Relaxed structures: amorphous Hf55Si16Al15Zr14 oxide

A learned potential made each cell by melting and quenching, and DFT then relaxed it at 0 K.

A cell of the glass, with its volume free (Al6Hf19O67Si5Zr5), relaxed in r2SCAN+rVV10:
102
Lattice="10.7763 0 0 0 10.7763 0 0 0 10.7763" pbc="T T T"
O 7.232 1.576 0.171
Hf 2.565 4.432 0.262
Hf 6.626 3.667 0.419
O 7.396 7.622 0.358
O 3.087 8.433 0.701
O 10.063 6.751 0.788
O 4.446 3.961 0.981
Hf 1.202 7.619 0.986
Hf 9.189 0.644 1.101
Hf 2.022 1.319 1.42
O 8.001 4.384 1.438
O 5.093 6.962 1.383
O 10.008 9.566 1.507
Zr 5.876 0.609 1.563
Al 9.461 5.286 1.692
O 1.828 5.709 1.719
Si 4.236 8.225 1.882
O 3.984 1.421 1.975
Hf 8.403 8.279 1.964
O 4.834 9.702 2.094
O 7.575 10.374 2.073
O 0.227 0.982 2.161
O 6.024 2.643 2.17
O 2.487 3.27 2.243
Si 4.332 3.003 2.362
O 10.37 4.167 2.737
O 8.796 6.518 2.899
O 0.976 8.102 2.853
O 8.717 1.66 3.018
O 2.332 10.589 2.96
Hf 0.409 9.924 3.221
O 6.878 8.137 3.267
O 3.813 8.036 3.432
Zr 1.495 4.621 3.608
O 4.432 3.31 3.943
O 9.191 9.478 3.869
O 5.772 0.335 3.971
Hf 3.941 10.202 4.104
Hf 7.739 0.275 4.156
Hf 9.225 3.304 4.2
O 7.697 4.532 4.411
O 2.715 5.781 4.463
Zr 7.341 6.688 4.463
O 5.535 5.592 4.769
O 1.876 3.194 5.136
Zr 6.005 3.599 5.143
O 10.689 4.781 5.218
Hf 4.056 6.965 5.194
O 7.588 2.105 5.321
O 0.547 9.834 5.253
O 3.328 0.893 5.378
O 10.204 2.288 5.646
O 8.942 7.397 5.571
Al 9.623 9.104 5.605
O 3.396 8.956 5.686
O 5.959 7.862 5.801
Si 2.906 2.287 6.021
O 8.543 10.473 5.996
O 4.199 3.171 6.546
O 1.531 7.078 6.505
Al 0.537 3.458 6.575
Hf 10.278 6.306 6.709
Hf 1.737 9.135 6.813
Hf 9.029 1.343 7.042
O 8.844 4.819 7.041
O 4.161 6.062 7.127
O 10.44 8.558 7.137
O 1.865 2.254 7.33
O 6.286 4.126 7.322
O 0.88 4.91 7.642
Al 4.591 4.433 7.744
Hf 6.084 8.059 7.768
Si 7.591 4.871 8.046
O 7.423 1.431 8.142
O 10.311 2.712 8.132
O 2.345 10.575 8.134
O 10.302 0.092 8.188
Hf 2.385 6.193 8.168
O 7.081 6.386 8.189
O 7.677 9.112 8.236
O 5.172 9.889 8.201
O 2.749 8.145 8.468
O 9.773 6.787 8.691
Zr 1.105 1.225 9.004
Hf 9.678 8.976 9.017
O 3.497 4.597 9.119
Hf 6.831 10.761 9.278
O 7.954 3.903 9.364
Hf 3.606 9.631 9.577
Al 9.584 3.18 9.683
O 5.158 7.822 9.678
Al 10.516 5.993 10.006
O 1.54 6.105 10.062
O 0.48 8.638 10.114
O 6.036 5.376 10.326
O 8.533 10.177 10.287
O 10.113 1.678 10.433
O 5.161 0.001 10.52
O 1.835 2.668 10.513
O 2.215 0.165 10.577
O 10.255 4.432 10.675
Si 5.979 6.913 10.772

A cell of the glass, with its volume free (Al4Hf19O66Si6Zr5), relaxed in r2SCAN+rVV10:
100
Lattice="10.6265 0 0 0 10.6265 0 0 0 10.6265" pbc="T T T"
Al 9.9 9.264 0.129
Al 10.451 6.713 0.208
O 5.65 8.621 0.287
O 8.152 9.329 0.33
O 5.721 0.546 0.364
O 0.892 2.591 0.504
O 6.979 3.39 0.455
Hf 1.866 4.476 0.593
Si 8.29 2.415 0.651
O 8.696 6.686 0.963
O 5.755 6.452 1.089
O 0.337 8.23 1.138
O 3.482 5.396 1.27
Hf 5.36 4.386 1.363
O 0.185 5.409 1.355
O 9.315 3.299 1.512
O 7.928 1.154 1.605
Hf 7.145 8.014 1.602
Hf 3.794 7.47 1.667
O 3.194 9.382 1.933
Al 6.151 0.864 2.037
O 4.99 2.314 2.019
Hf 8.996 5.248 2.413
O 2.041 1.216 2.549
Hf 0.399 2.485 2.569
O 1.864 3.909 2.62
O 6.992 4.717 2.614
O 6.485 9.757 2.601
Si 2.765 10.509 3.009
O 2.29 6.865 3.1
O 9.263 9.034 3.123
Hf 0.637 8.092 3.178
O 7.558 6.984 3.343
O 5.098 7.57 3.296
O 4.585 4.452 3.359
Hf 8.368 0.242 3.643
O 10.077 1.122 3.561
O 10.077 6.476 3.73
O 4.163 0.258 3.844
O 6.551 1.299 3.788
O 10.03 3.92 3.786
O 1.749 9.659 3.985
Hf 4.808 2.447 4.086
Hf 2.648 5.014 4.112
Hf 6.169 5.739 4.298
Hf 5.396 9.226 4.445
Hf 8.784 7.755 4.832
O 7.422 9.354 4.829
O 6.395 3.73 4.897
O 2.946 3.009 5.053
O 0.089 8.334 5.215
O 4.158 5.797 5.307
O 8.158 5.777 5.453
Zr 10.001 4.789 5.568
O 1.334 5.444 5.602
O 3.697 8.456 5.689
O 8.505 0.599 5.789
O 5.974 7.375 5.757
Zr 1.619 9.428 6.129
O 5.356 1.963 6.194
O 2.99 0.378 6.306
Si 4.426 7.101 6.257
Si 6.434 3.162 6.39
O 5.883 10.116 6.402
O 10.449 3.011 6.461
Si 7.569 10.012 6.487
O 0.447 0.434 6.658
Zr 1.858 2.14 6.744
O 8.467 8.582 6.757
Al 4.569 0.608 7.124
O 7.839 2.885 7.171
O 5.848 4.355 7.331
O 10.115 6.099 7.304
Hf 9.464 1.503 7.5
O 1.689 8.057 7.527
O 2.3 4.235 7.704
Hf 1.444 6.135 7.748
O 4.096 6.564 7.768
O 3.453 1.985 8.026
O 7.897 0.026 8.064
Hf 8.601 7.172 8.232
Hf 4.124 3.922 8.443
O 0.598 1.908 8.633
O 6.752 8.036 8.692
O 4.816 10.502 8.725
O 5.57 2.456 8.996
O 7.999 5.507 9.023
Hf 7.136 3.754 9.058
O 9.896 7.919 9.519
Zr 5.187 6.991 9.631
Zr 6.614 9.93 9.628
O 8.598 2.277 9.651
O 1.083 5.823 9.742
O 5.37 4.921 9.793
Hf 4.138 1.343 10.049
Si 0.926 1.296 10.11
O 2.346 0.565 10.195
O 3.409 3.32 10.317
O 3.452 7.451 10.319
O 10.387 0.258 10.514

A cell of the glass, with its volume free (Al6Hf19O67Si5Zr5), relaxed in r2SCAN+rVV10:
102
Lattice="10.6563 0 0 0 10.6563 0 0 0 10.6563" pbc="T T T"
O 1.701 8.963 0.044
O 1.592 6.191 0.136
Hf 10.541 10.373 0.067
O 2.035 3.502 0.189
O 7.473 3.36 0.257
O 4.328 5.35 0.342
O 6.879 0.597 0.562
O 1.342 0.843 0.797
Zr 8.44 5.153 0.766
O 9.725 8.518 0.848
O 4.14 10.579 0.81
Hf 5.757 6.874 1.11
O 9.824 3.482 1.209
Al 5.324 1.3 1.352
Hf 0.702 7.552 1.427
O 6.76 8.542 1.389
Hf 8.44 1.908 1.455
Hf 2.76 4.914 1.491
O 9.281 0.129 1.636
O 10.179 5.808 1.797
Hf 2.597 0.181 2.231
O 6.99 5.481 2.173
Zr 8.315 9.086 2.371
O 6.625 2.025 2.52
O 2.287 6.686 2.539
O 4.031 1.588 2.643
O 1.194 9.314 2.561
O 4.119 4.199 2.902
O 4.985 6.699 3.05
O 1.69 3.962 3.09
Hf 10.409 4.126 3.096
O 9.504 2.178 3.332
O 3.726 9.426 3.263
O 10.119 7.854 3.356
O 1.672 1.371 3.809
Hf 5.833 4.832 3.751
Hf 3.452 7.681 3.89
O 7.583 10.467 3.859
O 7.687 7.856 4.014
Si 0.463 9.005 3.995
Hf 3.193 2.764 4.092
O 9.311 5.333 4.306
O 7.52 3.777 4.351
O 10.278 10.27 4.414
Al 10.65 1.344 4.546
Zr 6.923 1.723 4.573
Al 9.119 7.003 4.6
O 1.568 8.191 4.838
O 5.152 2.847 4.975
O 10.402 3.474 5.201
Si 8.739 3.949 5.49
Hf 7.503 9.287 5.529
O 5.5 5.393 5.583
O 9.365 8.074 5.933
O 6.232 0.379 5.951
O 2.839 3.614 5.963
O 3.52 7.248 5.969
O 3.187 0.423 6.144
O 8.292 2.357 6.083
O 5.804 8.442 6.114
O 0.233 1.258 6.331
O 1.016 5.902 6.348
Al 1.8 7.46 6.545
O 8.482 5.04 6.646
Zr 0.989 4.001 6.853
Hf 4.788 4.056 6.897
O 8.613 10.306 6.871
Si 4.707 7.721 7.02
O 1.071 8.948 7.189
Hf 4.781 0.232 7.296
Hf 1.616 0.261 7.361
O 4.686 2.188 7.834
O 3.97 8.946 7.839
Hf 9.167 1.336 7.865
Hf 9.606 8.74 7.878
O 9.937 3.157 7.954
O 5.172 6.492 7.987
O 7.913 7.653 7.959
O 6.371 4.12 8.311
O 1.541 2.371 8.401
Zr 7.716 5.779 8.366
O 2.511 6.918 8.488
O 3.638 4.428 8.582
O 0.952 4.873 8.74
O 10.642 10.573 8.662
O 7.251 1.462 8.803
O 3.086 0.449 8.885
O 10.549 7.35 9.051
O 5.667 10.13 9.131
Si 1.155 6.396 9.218
Al 4.006 6.105 9.331
Hf 3.263 2.567 9.42
O 8.453 9.88 9.507
Al 6.418 2.884 9.576
O 9.232 4.95 9.599
Si 7.069 0.022 9.696
Hf 0.054 3.363 9.859
Hf 3.584 9.393 9.952
O 9.6 1.637 10.128
O 7.072 6.23 10.346
O 4.455 7.652 10.345
O 4.987 2.383 10.569

A cell of the glass, with its volume free (Al4Hf19O66Si6Zr5), relaxed in r2SCAN+rVV10:
100
Lattice="10.5651 0 0 0 10.5651 0 0 0 10.5651" pbc="T T T"
O 5.773 4.071 0.002
O 10.217 8.751 0.108
O 3.295 5.414 0.2
Hf 6.18 5.99 0.2
Hf 8.594 1.035 0.26
Hf 3.278 3.342 0.359
O 4.902 1.951 0.493
O 0.026 1.824 0.569
Hf 9.879 3.819 0.659
O 7.911 7.075 0.835
O 7.891 9.762 0.832
Si 8.82 8.461 0.886
O 7.974 2.795 1.139
O 1.753 10.283 1.134
O 1.601 6.84 1.279
O 5.065 7.21 1.414
O 2.363 2.523 1.942
Hf 6.065 3.055 1.893
Hf 3.362 6.158 2.107
Hf 1.099 8.593 2.103
O 4.289 4.272 2.208
O 9.386 0.883 2.323
O 9.816 4.917 2.277
O 6.791 5.098 2.28
O 9.595 8.043 2.307
Hf 0.894 1.179 2.381
Hf 8.5 6.274 2.753
Al 5.212 8.246 2.813
O 3.303 8.618 2.793
O 4.696 2.031 3.194
O 7.095 1.508 3.392
O 2.186 5.122 3.386
O 6.947 7.578 3.5
O 0.677 10.031 3.492
Si 8.574 0.95 3.722
O 5.919 9.682 3.713
Zr 3.07 3.216 3.882
O 4.564 6.952 3.976
O 1.24 2.265 4.117
O 1.312 7.572 4.096
O 8.473 9.906 4.234
Si 7.202 8.892 4.46
O 8.018 5.322 4.592
Hf 5.419 1.064 4.733
Zr 5.915 5.461 4.67
O 9.29 7.407 4.725
O 9.454 1.687 4.817
Al 1.56 5.817 4.866
Hf 3.168 8.425 4.85
O 4.271 4.511 4.974
O 6.366 3.295 5.169
O 10.515 5.176 5.313
Zr 10.482 9.089 5.251
Si 9.157 6.015 5.527
O 4.277 10.043 5.48
O 3.738 1.927 5.588
Hf 0.241 2.979 5.831
O 2.058 4.133 5.796
O 1.833 9.651 5.779
O 2.739 6.7 5.958
O 7.106 8.574 6.029
O 6.989 1.139 6.327
Si 7.275 2.786 6.378
O 8.781 3.391 6.461
O 5.628 5.973 6.605
Hf 2.97 0.469 6.838
O 9.577 10.006 6.795
O 0.457 7.859 6.921
O 1.25 1.641 6.972
Hf 3.652 4.769 6.953
O 8.634 6.112 7.031
Al 2.097 7.401 7.556
O 3.512 8.537 7.661
O 0.199 3.702 7.843
Zr 6.904 7.238 7.803
Zr 7.759 10.303 7.82
O 6.841 3.322 7.873
O 4.433 0.88 8.133
O 2.396 5.744 8.199
O 6.004 9.203 8.192
Hf 8.806 4.42 8.334
O 4.036 3.598 8.496
O 8.436 8.482 8.578
Hf 10.488 9.064 8.59
O 1.551 10.397 8.7
Si 4.606 8.69 8.879
Hf 0.613 1.995 8.962
O 9.596 0.417 9.082
Hf 5.488 2.245 9.095
O 7.365 5.739 9.128
O 1.4 7.765 9.194
O 7.099 0.964 9.344
O 5.257 7.183 9.256
O 9.121 2.844 9.519
O 2.48 1.748 9.873
O 9.921 5.396 9.905
Hf 1.416 5.918 9.992
O 3.974 9.463 10.124
Al 2.62 10.557 10.149
O 1.262 3.868 10.406

A cell of the glass, with its volume free (Al6Hf19O67Si6Zr4), relaxed in r2SCAN+rVV10:
102
Lattice="10.8503 0 0 0 10.8503 0 0 0 10.8503" pbc="T T T"
O 1.463 10.071 0.012
O 9.264 8.938 0.113
Si 5.642 10.558 0.085
O 8.97 3.365 0.199
O 10.355 6.512 0.344
O 6.412 3.668 0.664
O 10.382 1.067 0.751
O 7.951 5.757 0.824
Hf 3.106 5.964 0.826
O 4.258 10.005 0.757
Al 8.965 7.369 0.88
Hf 2.773 0.499 1.122
O 1.362 4.72 1.086
O 2.409 7.947 1.111
O 6.871 10.706 1.106
O 3.971 4.108 1.197
O 4.529 1.6 1.384
Hf 8.355 4.046 2.041
O 1.622 2.195 2.06
Si 1.107 3.723 2.352
Hf 5.196 3.071 2.539
O 10.303 3.507 2.5
O 8.544 7.908 2.459
Al 7.461 0.532 2.597
O 7.233 2.4 2.665
O 3.337 6.441 2.714
O 1.734 10.479 2.712
Zr 0.136 0.93 2.924
O 9.118 0.417 3.143
Hf 2.914 8.514 3.07
O 5.432 4.836 3.523
O 8.296 5.487 3.557
O 1.824 4.253 3.733
Si 8.456 7.187 3.861
O 4.064 2.29 3.973
O 1.348 8.018 3.958
O 4.156 9.986 4.037
O 6.634 10.849 4.099
Hf 3.693 5.661 4.503
O 0.412 1.806 4.696
O 4.221 7.546 4.709
O 7.034 7.453 4.658
O 9.68 7.442 4.847
Zr 6.869 4.914 5.024
Hf 3.809 0.777 5.183
O 7.381 3.096 5.274
Hf 5.666 8.955 5.274
Al 0.418 8.157 5.385
Hf 7.302 1.116 5.64
Hf 1.137 3.639 5.666
O 10.252 4.538 5.663
O 2.023 0.32 5.934
O 5.068 5.029 5.944
O 2.369 5.42 6.083
Al 0.256 0.777 6.293
O 5.369 1.474 6.3
O 10.784 9.69 6.269
O 9.269 0.986 6.521
O 2.152 8.257 6.483
O 6.834 10.13 6.548
O 4.325 9.862 6.659
O 2.937 2.954 6.757
O 7.624 5.583 6.837
O 0.106 7.203 6.912
O 0.497 2.412 7.133
Hf 9.758 5.621 7.174
O 5.95 7.786 7.167
Hf 4.269 4.262 7.602
Si 7.252 6.979 7.628
Hf 2.336 9.926 7.572
Hf 2.028 6.706 7.74
O 8.725 7.585 7.698
Al 10.091 8.715 7.658
O 7.271 1.306 7.927
Hf 5.492 0.196 7.976
Si 8.746 0.7 8.04
O 0.709 5.128 8.107
O 3.968 6.179 8.122
O 3.505 0.731 8.196
O 0.875 0.321 8.36
O 9.127 10.028 8.422
Hf 1.982 2.14 8.528
O 5.73 3.783 8.927
O 0.496 8.62 8.992
O 3.093 8.553 9.027
O 9.195 4.953 9.052
O 6.793 6.535 9.14
O 3.133 3.794 9.245
Hf 4.953 7.659 9.188
O 9.38 1.362 9.384
O 5.839 9.524 9.584
O 0.455 3.014 9.937
O 1.879 6.481 9.937
O 5.515 1.052 9.954
Zr 7.353 4.701 10.016
Hf 0.27 5.125 10.133
Zr 10.4 10.243 10.179
O 2.75 1.689 10.419
Al 1.808 8.363 10.351
Hf 4.52 2.846 10.5
Si 10.036 2.264 10.563
O 4.738 6.662 10.808

A cell of the glass, with its volume free (Al6Hf19O67Si5Zr5), relaxed in r2SCAN+rVV10:
102
Lattice="10.7365 0 0 0 10.7365 0 0 0 10.7365" pbc="T T T"
Zr 4.876 0.045 0.156
O 9.136 3.188 0.214
O 6.654 9.499 0.219
O 2.093 4.809 0.391
O 1.059 2.399 0.624
O 4.478 8.641 0.646
O 6.569 1.191 0.658
O 4.468 3.635 0.716
O 1.052 10.705 0.728
O 9.24 0.035 0.822
Al 2.794 7.944 0.781
O 6.954 7.166 1.142
Hf 6.555 3.185 1.279
O 3.261 1.197 1.358
Hf 0.434 5.566 1.516
Hf 2.658 3.386 1.616
Hf 10.053 2.285 1.751
O 9.257 5.883 1.769
O 10.41 8.721 1.844
Si 2.139 0.132 1.925
O 1.812 6.967 1.994
O 2.521 9.298 2.1
O 6.739 4.902 2.179
Si 7.735 6.138 2.16
Hf 6.171 8.707 2.185
O 5.033 10.431 2.373
O 0.442 3.813 2.479
O 8.207 2.756 2.567
Al 9.358 9.945 2.634
O 5.412 2.381 2.79
O 7.669 9.699 2.913
O 1.522 0.705 3.299
O 9.686 0.869 3.252
O 2.948 4.524 3.262
Si 5.117 0.929 3.376
Hf 1.043 8.338 3.381
O 7.859 6.795 3.68
O 5.491 7.732 3.881
Zr 8.082 1.679 4.236
O 10.062 9.193 4.279
O 3.874 1.197 4.405
O 0.775 6.71 4.431
O 6.273 0.754 4.558
Si 3.02 4.958 4.801
Si 6.724 7.196 4.774
O 2.213 9.25 4.787
O 6.881 3.287 5.035
Zr 2.096 0.548 5.318
O 3.448 6.433 5.444
O 4.28 4.175 5.498
O 9.476 4.94 5.638
O 7.322 8.498 5.607
Hf 5.222 2.383 5.729
O 1.713 4.451 5.681
Al 9.087 8.869 5.672
O 8.999 2.241 5.894
O 6.554 5.99 5.902
Hf 0.249 6.047 6.191
O 0.741 1.561 6.447
Zr 3.089 8.328 6.444
Hf 7.958 4.165 6.485
O 4.77 9.723 6.457
O 8.693 10.316 6.63
O 3.332 1.905 6.666
O 9.613 7.564 6.749
Hf 4.853 5.594 7.067
O 2.357 10.173 7.124
O 6.063 1.11 7.172
Hf 6.663 9.764 7.258
Hf 1.732 3.229 7.412
O 5.767 3.6 7.475
O 1.637 7.214 7.464
Hf 9.583 1.192 7.605
O 4.436 7.469 7.724
Hf 4.011 0.345 7.946
O 0.546 4.865 7.968
O 8.364 2.88 8.124
O 3.19 4.819 8.137
O 8.511 5.47 8.228
Al 8.63 7.242 8.254
O 7.057 8.041 8.273
Al 6.732 2.124 8.682
O 0.131 2.537 8.693
O 5.289 9.777 8.938
O 7.821 0.58 8.96
O 5.54 5.655 9.043
O 10.675 10.715 9.025
O 2.704 2.576 9.088
O 5.027 1.65 9.337
Hf 9.678 4.182 9.323
Hf 1.801 6.202 9.279
Hf 4.576 3.758 9.486
O 9.353 8.059 9.583
Zr 5.4 7.629 9.664
O 3.061 10.698 9.713
Hf 1.407 1.169 9.844
O 6.584 3.429 9.978
O 3.516 6.796 10.215
O 10.713 5.664 10.256
O 1.418 8.059 10.313
Hf 10.518 9.221 10.54
Al 7.747 0.1 10.686
